Relaxed structures from a DFT study of the aqueous oxidation of the Ge-Ge bond of Ge(GeH3)(SiH3)(OH)-GeH3 (a cluster model of SiGe) by HO2⁻; 3 further explicit waters

They can include metastable forms and fragments. Learned potentials proposed many of the starting structures.

The reactants' complex (3 Ge, 17 H, 6 O and 1 Si atoms, charge -1, singlet), relaxed in B3LYP-D4 in a continuum of water:
27
pbc="F F F"
O 0.432 -0.968 0.333
Ge -0.946 -0.388 -0.736
Si -2.249 -2.376 -1.043
Ge 0.004 0.477 -2.819
Ge -2.153 1.333 0.522
O 2.338 0.789 0.695
O 1.864 2.116 0.298
O 3.7 -0.015 -1.413
O -0.418 -1.167 2.893
O 1.762 0.667 3.307
H 1.155 -0.264 0.438
H -1.46 -3.414 -1.757
H -3.463 -2.063 -1.841
H -2.668 -2.918 0.276
H -1.097 0.568 -3.897
H 0.611 1.878 -2.618
H 1.11 -0.472 -3.328
H -2.77 0.743 1.809
H -3.283 1.949 -0.329
H -1.183 2.465 0.931
H 0.908 2.075 0.472
H 3.169 0.294 -0.614
H 3.034 -0.273 -2.067
H -1.264 -0.693 2.911
H -0.139 -1.137 1.938
H 0.989 0.066 3.299
H 2.017 0.728 2.342

The products' complex (3 Ge, 17 H, 6 O and 1 Si atoms, charge -1, singlet), relaxed in B3LYP-D4 in a continuum of water:
27
pbc="F F F"
O -0.751 -1.395 -0.78
Ge 0.625 -0.336 -0.532
Si 1.154 0.856 -2.561
Ge 2.449 -1.51 0.618
Ge 1.038 2.256 1.452
O 0.028 0.967 0.659
O -1.386 -0.399 2.661
O -2.818 -0.329 -1.905
O -2.362 1.962 -0.369
O -1.382 -2.832 1.271
H -0.914 0.123 1.975
H 1.525 -0.113 -3.626
H 2.289 1.795 -2.365
H -0.033 1.629 -3.013
H 1.945 -2.093 1.956
H 3.633 -0.567 0.916
H 2.971 -2.675 -0.252
H 1.82 1.595 2.6
H 1.985 2.84 0.389
H 0.022 3.289 1.959
H -1.413 -1.303 2.274
H -2.604 -0.21 -2.842
H -1.989 -0.764 -1.494
H -1.517 1.66 0.035
H -2.604 1.213 -0.961
H -0.605 -3.366 1.493
H -1.108 -2.296 0.443

An intermediate (3 Ge, 17 H, 6 O and 1 Si atoms, charge -1, singlet), relaxed in B3LYP-D4 in a continuum of water:
27
pbc="F F F"
O 2.057 -1.245 1.044
Ge 0.612 -0.36 0.027
Si -0.588 -2.408 -0.278
Ge 2.003 0.531 -1.772
Ge 0.004 1.214 1.796
O -1.514 -0.134 -2.261
O -1.129 0.63 -1.083
O 1.14 -1.99 3.463
O -0.708 3.12 -1.913
O -3.357 0.51 0.368
H 2.786 -0.625 1.198
H -2.051 -2.227 -0.103
H -0.129 -3.399 0.734
H -0.339 -3.007 -1.616
H 1.304 0.414 -3.148
H 2.296 2.032 -1.542
H 3.359 -0.204 -1.874
H 1.297 1.727 2.473
H -0.787 2.441 1.297
H -0.837 0.519 2.892
H -0.859 2.181 -1.595
H 1.483 -1.705 2.57
H 0.415 -1.375 3.647
H -0.769 0.01 -2.871
H 0.256 3.218 -1.915
H -2.514 0.549 -0.17
H -3.429 -0.419 0.632
